Relaxed structures from a DFT study of the surface groups on amorphous HfO2 with 6.7 OH per nm²

They can include metastable forms, forms that only their symmetry keeps from distorting, and reference structures, such as a clean host or a free molecule. Many lattices were held, and may come from another functional. Learned potentials proposed many of the starting structures, and made any amorphous part.

A slab (14 H, 28 Hf and 63 O atoms), relaxed in r2SCAN+rVV10 with the first 49 atoms held:
105
Lattice="11.0452 0 0 -0.3012 10.8187 0 0 0 23" pbc="T T F"
H 3.936 6.808 4.75
O 4.146 7.474 5.405
H 0.503 1.544 5.771
H 2.618 3.776 5.755
O 1.034 0.885 6.229
O 1.971 3.436 6.377
H 6.892 8.544 6.441
O 1.544 9.102 6.62
O 9.528 8.735 6.816
Hf 3.057 7.979 6.959
H 4.377 10.627 6.97
O 2.018 6.307 7.05
O 4.565 9.685 7.061
Hf -0.088 9.996 7.308
O 6.901 8.257 7.36
O 10.165 4.413 7.5
Hf 2.333 1.742 7.664
O 4.261 1.959 7.666
Hf 1.026 4.792 7.731
H 6.879 6.044 7.708
O 9.872 0.572 8.037
O 6.962 5.309 8.328
O 7.57 2.533 8.501
Hf 8.725 8.243 8.532
O 1.72 0.124 8.682
Hf 5.617 9.168 8.792
O 1.548 3.061 8.88
Hf 8.717 4.309 8.859
O 3.958 7.954 8.867
Hf 5.618 2.347 9.106
O 9.403 6.454 9.139
O 10.53 9.066 9.181
O 5.564 0.263 9.317
Hf 8.797 1.012 9.53
O 0.983 5.385 9.622
O 7.66 9.826 9.586
O 5.046 4.194 9.701
O 6.887 7.56 9.723
O 9.74 2.813 9.966
Hf 6.206 5.764 10.44
O 1.466 8.172 10.411
Hf 0.732 10.249 10.45
Hf -0.152 6.857 10.578
Hf 0.517 3.438 10.67
O 7.726 4.499 10.706
O 4.279 2.079 10.811
Hf 3.387 7.977 10.929
O 5.192 9.052 10.918
O 6.846 1.814 10.953
O 9.962 0.162 11.01
O 0.982 1.476 11.087
O 4.175 6.112 11.077
O 10.298 5.036 11.343
O 2.797 10.175 11.299
Hf 5.157 0.3 11.38
Hf 4.028 4.006 11.517
O 9.408 8.09 11.538
Hf 7.383 8.697 11.491
O 2.09 3.869 11.905
O 6.736 6.885 12.214
O 6.689 10.459 12.232
Hf 7.486 3.128 12.358
O 5.78 4.25 12.354
O 0.451 9.905 12.477
Hf 10.795 1.062 12.737
O 0.39 6.87 12.666
O 8.865 1.726 13.003
O -0.066 3.156 12.977
O 3.021 8.11 12.989
O 4.435 0.148 13.277
Hf 10.228 5.154 13.329
Hf 10.158 8.595 13.497
Hf 2.252 10.083 13.504
O 8.283 4.701 13.553
O 7.945 8.765 13.579
H 5.802 4.873 13.665
O 1.579 1.225 13.814
O 6.571 1.866 13.839
O 3.202 5.196 13.753
Hf 7.917 0.131 13.884
Hf 1.866 3.329 13.906
O 3.909 2.863 14.044
Hf 7.422 6.697 14.123
Hf 1.931 6.801 14.122
O 9.632 10.52 14.139
O 9.463 6.84 14.367
O 0.752 5.051 14.569
O 5.883 5.316 14.587
O 0.997 8.62 14.602
Hf 4.934 1.322 14.831
Hf 4.191 4.668 15.539
O 3.119 10.68 15.451
O 6.246 10.7 15.45
O 6.64 7.652 15.701
H 6.154 9.769 15.736
O 2.967 6.451 15.908
O 2.355 3.589 15.989
H 2.513 10.738 16.197
H 6.049 7.145 16.279
O 5.048 2.802 16.352
H 1.684 4.169 16.37
H 3.18 6.908 16.726
H 5.43 2.807 17.23
O 4.913 5.527 17.229
H 5.662 5.198 17.73

A slab (14 H, 28 Hf and 63 O atoms), relaxed in rev-vdW-DF2 with the first 49 atoms held:
105
Lattice="11.0452 0 0 -0.3012 10.8187 0 0 0 23" pbc="T T F"
H 3.936 6.808 4.75
O 4.146 7.474 5.405
H 0.503 1.544 5.771
H 2.618 3.776 5.755
O 1.034 0.885 6.229
O 1.971 3.436 6.377
H 6.892 8.544 6.441
O 1.544 9.102 6.62
O 9.528 8.735 6.816
Hf 3.057 7.979 6.959
H 4.377 10.627 6.97
O 2.018 6.307 7.05
O 4.565 9.685 7.061
Hf -0.088 9.996 7.308
O 6.901 8.257 7.36
O 10.165 4.413 7.5
Hf 2.333 1.742 7.664
O 4.261 1.959 7.666
Hf 1.026 4.792 7.731
H 6.879 6.044 7.708
O 9.872 0.572 8.037
O 6.962 5.309 8.328
O 7.57 2.533 8.501
Hf 8.725 8.243 8.532
O 1.72 0.124 8.682
Hf 5.617 9.168 8.792
O 1.548 3.061 8.88
Hf 8.717 4.309 8.859
O 3.958 7.954 8.867
Hf 5.618 2.347 9.106
O 9.403 6.454 9.139
O 10.53 9.066 9.181
O 5.564 0.263 9.317
Hf 8.797 1.012 9.53
O 0.983 5.385 9.622
O 7.66 9.826 9.586
O 5.046 4.194 9.701
O 6.887 7.56 9.723
O 9.74 2.813 9.966
Hf 6.206 5.764 10.44
O 1.466 8.172 10.411
Hf 0.732 10.249 10.45
Hf -0.152 6.857 10.578
Hf 0.517 3.438 10.67
O 7.726 4.499 10.706
O 4.279 2.079 10.811
Hf 3.387 7.977 10.929
O 5.192 9.052 10.918
O 6.846 1.814 10.953
O 9.972 0.157 11.014
O 0.994 1.48 11.098
O 4.166 6.105 11.084
O 2.806 10.178 11.308
Hf 5.15 0.298 11.396
O 10.295 5.033 11.354
Hf 4.019 4.007 11.519
Hf 7.387 8.697 11.504
O 9.41 8.087 11.553
O 2.081 3.878 11.94
O 6.725 6.883 12.232
O 6.688 10.46 12.255
Hf 7.482 3.12 12.379
O 5.763 4.229 12.388
O 0.459 9.895 12.492
O 0.397 6.868 12.687
Hf 10.805 1.059 12.76
O 8.866 1.717 13.012
O -0.07 3.154 13.02
O 3.029 8.103 13.005
O 4.44 0.163 13.31
Hf 10.229 5.151 13.354
Hf 10.165 8.588 13.526
Hf 2.258 10.082 13.537
O 8.273 4.702 13.572
O 7.947 8.763 13.604
H 5.785 4.856 13.708
O 1.59 1.218 13.843
O 3.206 5.179 13.809
Hf 7.922 0.123 13.921
O 6.583 1.863 13.892
Hf 1.871 3.336 13.961
O 3.908 2.849 14.153
Hf 7.412 6.699 14.155
Hf 1.941 6.799 14.159
O 9.645 10.52 14.18
O 9.46 6.836 14.409
O 0.746 5.057 14.619
O 5.877 5.307 14.637
O 1.001 8.621 14.644
Hf 4.951 1.301 14.903
O 3.13 10.645 15.501
O 6.267 10.67 15.508
Hf 4.194 4.655 15.622
O 6.621 7.678 15.733
H 6.189 9.719 15.779
O 2.978 6.462 15.958
O 2.334 3.593 16.064
H 6.042 7.166 16.337
H 2.525 10.682 16.26
O 5.065 2.783 16.442
H 1.655 4.181 16.444
H 3.183 6.935 16.782
H 5.518 2.789 17.298
O 4.92 5.539 17.31
H 5.634 5.2 17.87

A slab (14 H, 28 Hf and 63 O atoms), relaxed in PBEsol with the first 49 atoms held:
105
Lattice="11.0452 0 0 -0.3012 10.8187 0 0 0 23" pbc="T T F"
H 3.936 6.808 4.75
O 4.146 7.474 5.405
H 0.503 1.544 5.771
H 2.618 3.776 5.755
O 1.034 0.885 6.229
O 1.971 3.436 6.377
H 6.892 8.544 6.441
O 1.544 9.102 6.62
O 9.528 8.735 6.816
Hf 3.057 7.979 6.959
H 4.377 10.627 6.97
O 2.018 6.307 7.05
O 4.565 9.685 7.061
Hf -0.088 9.996 7.308
O 6.901 8.257 7.36
O 10.165 4.413 7.5
Hf 2.333 1.742 7.664
O 4.261 1.959 7.666
Hf 1.026 4.792 7.731
H 6.879 6.044 7.708
O 9.872 0.572 8.037
O 6.962 5.309 8.328
O 7.57 2.533 8.501
Hf 8.725 8.243 8.532
O 1.72 0.124 8.682
Hf 5.617 9.168 8.792
O 1.548 3.061 8.88
Hf 8.717 4.309 8.859
O 3.958 7.954 8.867
Hf 5.618 2.347 9.106
O 9.403 6.454 9.139
O 10.53 9.066 9.181
O 5.564 0.263 9.317
Hf 8.797 1.012 9.53
O 0.983 5.385 9.622
O 7.66 9.826 9.586
O 5.046 4.194 9.701
O 6.887 7.56 9.723
O 9.74 2.813 9.966
Hf 6.206 5.764 10.44
O 1.466 8.172 10.411
Hf 0.732 10.249 10.45
Hf -0.152 6.857 10.578
Hf 0.517 3.438 10.67
O 7.726 4.499 10.706
O 4.279 2.079 10.811
Hf 3.387 7.977 10.929
O 5.192 9.052 10.918
O 6.846 1.814 10.953
O 9.968 0.165 11.003
O 0.983 1.476 11.081
O 4.18 6.109 11.076
O 10.299 5.036 11.339
O 2.797 10.169 11.304
Hf 5.162 0.301 11.381
Hf 4.034 4.004 11.518
O 9.411 8.094 11.536
Hf 7.388 8.696 11.486
O 2.095 3.868 11.902
O 6.738 6.885 12.208
O 6.692 10.459 12.225
Hf 7.495 3.124 12.357
O 5.785 4.248 12.367
O 0.45 9.907 12.478
Hf 10.799 1.062 12.736
O 0.382 6.87 12.667
O 8.869 1.728 13.011
O -0.065 3.158 12.971
O 3.014 8.101 12.985
O 4.432 0.152 13.275
Hf 10.227 5.157 13.326
O 8.281 4.702 13.55
Hf 10.154 8.592 13.491
Hf 2.25 10.08 13.502
H 5.809 4.863 13.635
O 7.947 8.765 13.577
O 3.2 5.191 13.745
O 1.58 1.225 13.81
O 6.576 1.86 13.84
Hf 7.919 0.127 13.881
Hf 1.87 3.329 13.902
O 3.913 2.859 14.05
Hf 7.42 6.699 14.119
Hf 1.924 6.8 14.124
O 9.633 10.517 14.136
O 9.462 6.839 14.37
O 0.751 5.049 14.57
O 5.885 5.321 14.579
O 0.998 8.619 14.6
Hf 4.94 1.315 14.834
O 3.121 10.676 15.442
O 6.249 10.68 15.441
Hf 4.193 4.67 15.526
O 6.62 7.667 15.683
H 6.17 9.725 15.704
O 2.95 6.434 15.907
O 2.348 3.605 15.98
H 2.51 10.738 16.196
H 1.672 4.228 16.31
H 6.021 7.139 16.258
O 5.035 2.807 16.352
H 3.213 6.88 16.731
H 5.429 2.815 17.237
O 4.916 5.58 17.198
H 5.663 5.258 17.725
